Relaxed structures from a DFT study of CH3CHO adsorbed on Ir(111)

They can include metastable forms and reference structures, such as a clean host or a free molecule. Learned potentials proposed many of the starting structures, and made any amorphous part.

A slab (C2H4Ir96O), relaxed in rev-vdW-DF2 with the first 64 atoms held:
103
Lattice="10.9144 0 0 -5.4572 9.4522 0 0 0 30" pbc="T T F"
Ir 1.364 0.788 6
Ir 4.093 0.788 6
Ir 6.822 0.788 6
Ir 9.55 0.788 6
Ir 0 3.151 6
Ir 2.729 3.151 6
Ir 5.457 3.151 6
Ir 8.186 3.151 6
Ir -1.364 5.514 6
Ir 1.364 5.514 6
Ir 4.093 5.514 6
Ir 6.822 5.514 6
Ir -2.729 7.877 6
Ir 0 7.877 6
Ir 2.729 7.877 6
Ir 5.457 7.877 6
Ir 0 0 8.228
Ir 2.729 0 8.228
Ir 5.457 0 8.228
Ir 8.186 0 8.228
Ir -1.364 2.363 8.228
Ir 1.364 2.363 8.228
Ir 4.093 2.363 8.228
Ir 6.822 2.363 8.228
Ir -2.729 4.726 8.228
Ir 0 4.726 8.228
Ir 2.729 4.726 8.228
Ir 5.457 4.726 8.228
Ir -4.093 7.089 8.228
Ir -1.364 7.089 8.228
Ir 1.364 7.089 8.228
Ir 4.093 7.089 8.228
Ir 0 1.575 10.456
Ir 2.729 1.575 10.456
Ir 5.457 1.575 10.456
Ir 8.186 1.575 10.456
Ir -1.364 3.938 10.456
Ir 1.364 3.938 10.456
Ir 4.093 3.938 10.456
Ir 6.822 3.938 10.456
Ir -2.729 6.301 10.456
Ir 0 6.301 10.456
Ir 2.729 6.301 10.456
Ir 5.457 6.301 10.456
Ir -4.093 8.665 10.456
Ir -1.364 8.665 10.456
Ir 1.364 8.665 10.456
Ir 4.093 8.665 10.456
Ir 1.364 0.788 12.684
Ir 4.093 0.788 12.684
Ir 6.822 0.788 12.684
Ir 9.55 0.788 12.684
Ir 0 3.151 12.684
Ir 2.729 3.151 12.684
Ir 5.457 3.151 12.684
Ir 8.186 3.151 12.684
Ir -1.364 5.514 12.684
Ir 1.364 5.514 12.684
Ir 4.093 5.514 12.684
Ir 6.822 5.514 12.684
Ir -2.729 7.877 12.684
Ir 0 7.877 12.684
Ir 2.729 7.877 12.684
Ir 5.457 7.877 12.684
Ir -1.362 2.358 14.896
Ir 1.366 2.362 14.894
Ir 4.099 2.361 14.897
Ir 6.828 2.36 14.894
Ir -2.723 4.724 14.893
Ir 0 4.727 14.898
Ir 2.734 4.728 14.898
Ir 5.466 4.727 14.896
Ir -4.077 7.081 14.915
Ir -1.372 7.081 14.911
Ir 1.363 7.088 14.902
Ir 4.101 7.09 14.901
Ir -5.428 9.434 14.945
Ir -2.725 9.446 14.891
Ir -0.022 9.431 14.941
Ir 2.732 9.449 14.903
Ir 0 1.592 17.081
Ir 2.737 1.626 17.066
Ir 5.478 1.587 17.081
Ir 8.194 1.575 17.08
Ir -1.353 3.93 17.077
Ir 1.372 3.941 17.08
Ir 4.11 3.941 17.082
Ir 6.83 3.935 17.079
Ir 0.037 6.288 17.077
Ir 2.741 6.302 17.087
Ir 5.441 6.287 17.076
Ir -4.074 8.697 17.137
Ir -1.359 8.698 17.136
Ir 1.38 8.661 17.085
Ir 4.101 8.657 17.086
Ir -2.714 6.258 17.163
O -2.739 8.43 18.819
C -2.751 7.034 19.125
H -3.738 6.795 19.558
H -0.638 6.86 19.62
C -1.629 6.646 20.057
H -1.685 5.571 20.276
H -1.719 7.209 21.003

A slab (C2H4Ir96O), relaxed in rev-vdW-DF2 with the first 64 atoms held:
103
Lattice="10.9144 0 0 -5.4572 9.4522 0 0 0 30" pbc="T T F"
Ir 1.364 0.788 6
Ir 4.093 0.788 6
Ir 6.822 0.788 6
Ir 9.55 0.788 6
Ir 0 3.151 6
Ir 2.729 3.151 6
Ir 5.457 3.151 6
Ir 8.186 3.151 6
Ir -1.364 5.514 6
Ir 1.364 5.514 6
Ir 4.093 5.514 6
Ir 6.822 5.514 6
Ir -2.729 7.877 6
Ir 0 7.877 6
Ir 2.729 7.877 6
Ir 5.457 7.877 6
Ir 0 0 8.228
Ir 2.729 0 8.228
Ir 5.457 0 8.228
Ir 8.186 0 8.228
Ir -1.364 2.363 8.228
Ir 1.364 2.363 8.228
Ir 4.093 2.363 8.228
Ir 6.822 2.363 8.228
Ir -2.729 4.726 8.228
Ir 0 4.726 8.228
Ir 2.729 4.726 8.228
Ir 5.457 4.726 8.228
Ir -4.093 7.089 8.228
Ir -1.364 7.089 8.228
Ir 1.364 7.089 8.228
Ir 4.093 7.089 8.228
Ir 0 1.575 10.456
Ir 2.729 1.575 10.456
Ir 5.457 1.575 10.456
Ir 8.186 1.575 10.456
Ir -1.364 3.938 10.456
Ir 1.364 3.938 10.456
Ir 4.093 3.938 10.456
Ir 6.822 3.938 10.456
Ir -2.729 6.301 10.456
Ir 0 6.301 10.456
Ir 2.729 6.301 10.456
Ir 5.457 6.301 10.456
Ir -4.093 8.665 10.456
Ir -1.364 8.665 10.456
Ir 1.364 8.665 10.456
Ir 4.093 8.665 10.456
Ir 1.364 0.788 12.684
Ir 4.093 0.788 12.684
Ir 6.822 0.788 12.684
Ir 9.55 0.788 12.684
Ir 0 3.151 12.684
Ir 2.729 3.151 12.684
Ir 5.457 3.151 12.684
Ir 8.186 3.151 12.684
Ir -1.364 5.514 12.684
Ir 1.364 5.514 12.684
Ir 4.093 5.514 12.684
Ir 6.822 5.514 12.684
Ir -2.729 7.877 12.684
Ir 0 7.877 12.684
Ir 2.729 7.877 12.684
Ir 5.457 7.877 12.684
Ir 5.47 0.004 14.893
Ir 8.193 0 14.904
Ir -1.364 2.365 14.898
Ir 1.367 2.361 14.896
Ir 4.103 2.359 14.893
Ir 6.827 2.368 14.9
Ir -0.001 4.725 14.902
Ir 2.736 4.726 14.896
Ir 5.466 4.716 14.912
Ir 8.172 4.716 14.91
Ir -1.364 7.083 14.898
Ir 1.378 7.091 14.896
Ir 4.117 7.074 14.938
Ir 6.803 7.069 14.93
Ir -5.453 9.447 14.9
Ir -2.724 9.446 14.896
Ir 0.012 1.573 17.083
Ir 2.741 1.568 17.083
Ir 5.469 1.575 17.074
Ir 8.197 1.578 17.083
Ir -1.342 3.934 17.082
Ir 1.367 3.933 17.081
Ir 4.057 3.913 17.061
Ir -2.667 6.324 17.062
Ir 0.029 6.3 17.082
Ir 2.729 6.293 17.082
Ir -4.075 8.687 17.076
Ir -1.341 8.666 17.079
Ir 1.375 8.666 17.081
Ir 4.098 8.683 17.082
Ir 6.839 3.943 17.203
Ir 5.482 6.302 17.177
O 5.948 5.918 19.079
C 6.389 4.61 19.198
H 5.534 3.945 19.456
H -2.525 5.09 19.88
C 7.525 4.482 20.189
H 7.839 3.433 20.28
H 7.184 4.84 21.176

A slab (C2H4Ir96O), relaxed in rev-vdW-DF2 with the first 64 atoms held:
103
Lattice="10.9144 0 0 -5.4572 9.4522 0 0 0 30" pbc="T T F"
Ir 1.364 0.788 6
Ir 4.093 0.788 6
Ir 6.822 0.788 6
Ir 9.55 0.788 6
Ir 0 3.151 6
Ir 2.729 3.151 6
Ir 5.457 3.151 6
Ir 8.186 3.151 6
Ir -1.364 5.514 6
Ir 1.364 5.514 6
Ir 4.093 5.514 6
Ir 6.822 5.514 6
Ir -2.729 7.877 6
Ir 0 7.877 6
Ir 2.729 7.877 6
Ir 5.457 7.877 6
Ir 0 0 8.228
Ir 2.729 0 8.228
Ir 5.457 0 8.228
Ir 8.186 0 8.228
Ir -1.364 2.363 8.228
Ir 1.364 2.363 8.228
Ir 4.093 2.363 8.228
Ir 6.822 2.363 8.228
Ir -2.729 4.726 8.228
Ir 0 4.726 8.228
Ir 2.729 4.726 8.228
Ir 5.457 4.726 8.228
Ir -4.093 7.089 8.228
Ir -1.364 7.089 8.228
Ir 1.364 7.089 8.228
Ir 4.093 7.089 8.228
Ir 0 1.575 10.456
Ir 2.729 1.575 10.456
Ir 5.457 1.575 10.456
Ir 8.186 1.575 10.456
Ir -1.364 3.938 10.456
Ir 1.364 3.938 10.456
Ir 4.093 3.938 10.456
Ir 6.822 3.938 10.456
Ir -2.729 6.301 10.456
Ir 0 6.301 10.456
Ir 2.729 6.301 10.456
Ir 5.457 6.301 10.456
Ir -4.093 8.665 10.456
Ir -1.364 8.665 10.456
Ir 1.364 8.665 10.456
Ir 4.093 8.665 10.456
Ir 1.364 0.788 12.684
Ir 4.093 0.788 12.684
Ir 6.822 0.788 12.684
Ir 9.55 0.788 12.684
Ir 0 3.151 12.684
Ir 2.729 3.151 12.684
Ir 5.457 3.151 12.684
Ir 8.186 3.151 12.684
Ir -1.364 5.514 12.684
Ir 1.364 5.514 12.684
Ir 4.093 5.514 12.684
Ir 6.822 5.514 12.684
Ir -2.729 7.877 12.684
Ir 0 7.877 12.684
Ir 2.729 7.877 12.684
Ir 5.457 7.877 12.684
Ir -1.358 2.362 14.898
Ir 1.368 2.361 14.897
Ir 4.098 2.361 14.902
Ir 6.825 2.36 14.902
Ir -2.721 4.725 14.9
Ir 0.005 4.732 14.922
Ir 2.73 4.725 14.9
Ir 5.461 4.723 14.901
Ir -4.088 7.088 14.9
Ir -1.352 7.082 14.923
Ir 1.36 7.08 14.926
Ir 4.098 7.088 14.895
Ir -5.453 9.45 14.9
Ir -2.724 9.449 14.9
Ir 0.005 9.446 14.899
Ir 2.733 9.447 14.896
Ir 0.013 1.568 17.082
Ir 2.741 1.568 17.083
Ir 5.471 1.569 17.084
Ir 8.2 1.568 17.085
Ir -1.364 3.917 17.078
Ir 1.39 3.912 17.078
Ir 4.106 3.931 17.086
Ir 6.833 3.93 17.084
Ir -2.736 6.291 17.079
Ir 2.764 6.292 17.079
Ir 5.47 6.295 17.083
Ir -4.082 8.659 17.083
Ir -1.359 8.677 17.081
Ir 1.382 8.68 17.078
Ir 4.105 8.658 17.083
Ir 0.014 6.297 17.161
O -0.042 6.266 19.31
H 1.928 6.624 19.634
C 0.923 6.429 20.067
C 0.773 6.363 21.538
H -0.265 6.168 21.83
H 1.439 5.574 21.927
H 1.129 7.309 21.977

A slab (C2H4Ir96O), relaxed in rev-vdW-DF2 with the first 64 atoms held:
103
Lattice="10.9144 0 0 -5.4572 9.4522 0 0 0 30" pbc="T T F"
Ir 1.364 0.788 6
Ir 4.093 0.788 6
Ir 6.822 0.788 6
Ir 9.55 0.788 6
Ir 0 3.151 6
Ir 2.729 3.151 6
Ir 5.457 3.151 6
Ir 8.186 3.151 6
Ir -1.364 5.514 6
Ir 1.364 5.514 6
Ir 4.093 5.514 6
Ir 6.822 5.514 6
Ir -2.729 7.877 6
Ir 0 7.877 6
Ir 2.729 7.877 6
Ir 5.457 7.877 6
Ir 0 0 8.228
Ir 2.729 0 8.228
Ir 5.457 0 8.228
Ir 8.186 0 8.228
Ir -1.364 2.363 8.228
Ir 1.364 2.363 8.228
Ir 4.093 2.363 8.228
Ir 6.822 2.363 8.228
Ir -2.729 4.726 8.228
Ir 0 4.726 8.228
Ir 2.729 4.726 8.228
Ir 5.457 4.726 8.228
Ir -4.093 7.089 8.228
Ir -1.364 7.089 8.228
Ir 1.364 7.089 8.228
Ir 4.093 7.089 8.228
Ir 0 1.575 10.456
Ir 2.729 1.575 10.456
Ir 5.457 1.575 10.456
Ir 8.186 1.575 10.456
Ir -1.364 3.938 10.456
Ir 1.364 3.938 10.456
Ir 4.093 3.938 10.456
Ir 6.822 3.938 10.456
Ir -2.729 6.301 10.456
Ir 0 6.301 10.456
Ir 2.729 6.301 10.456
Ir 5.457 6.301 10.456
Ir -4.093 8.665 10.456
Ir -1.364 8.665 10.456
Ir 1.364 8.665 10.456
Ir 4.093 8.665 10.456
Ir 1.364 0.788 12.684
Ir 4.093 0.788 12.684
Ir 6.822 0.788 12.684
Ir 9.55 0.788 12.684
Ir 0 3.151 12.684
Ir 2.729 3.151 12.684
Ir 5.457 3.151 12.684
Ir 8.186 3.151 12.684
Ir -1.364 5.514 12.684
Ir 1.364 5.514 12.684
Ir 4.093 5.514 12.684
Ir 6.822 5.514 12.684
Ir -2.729 7.877 12.684
Ir 0 7.877 12.684
Ir 2.729 7.877 12.684
Ir 5.457 7.877 12.684
Ir 2.733 0.008 14.925
Ir 5.458 0 14.901
Ir -1.357 2.361 14.899
Ir 1.383 2.352 14.93
Ir 4.089 2.355 14.925
Ir 6.826 2.361 14.897
Ir -2.725 4.724 14.896
Ir 0.005 4.721 14.899
Ir 2.735 4.72 14.896
Ir 5.461 4.721 14.899
Ir -4.086 7.089 14.899
Ir -1.36 7.086 14.896
Ir 1.37 7.087 14.9
Ir 4.097 7.087 14.902
Ir -5.449 9.45 14.897
Ir 2.733 9.449 14.9
Ir -0.014 1.56 17.078
Ir 5.494 1.566 17.075
Ir 8.198 1.569 17.083
Ir -1.357 3.934 17.08
Ir 6.835 3.931 17.081
Ir 1.371 3.958 17.078
Ir 4.114 3.952 17.079
Ir -2.715 6.294 17.081
Ir 0.012 6.295 17.082
Ir 2.743 6.296 17.084
Ir 5.47 6.294 17.085
Ir -4.094 8.639 17.079
Ir -1.338 8.637 17.075
Ir 1.377 8.658 17.085
Ir 4.105 8.655 17.084
Ir 2.732 1.573 17.18
O 2.993 1.414 19.292
H 0.336 2.021 19.73
H 1.259 3.514 19.703
C 2.369 1.804 20.292
C 1.117 2.579 20.287
H 2.823 1.523 21.261
H 0.772 2.81 21.302
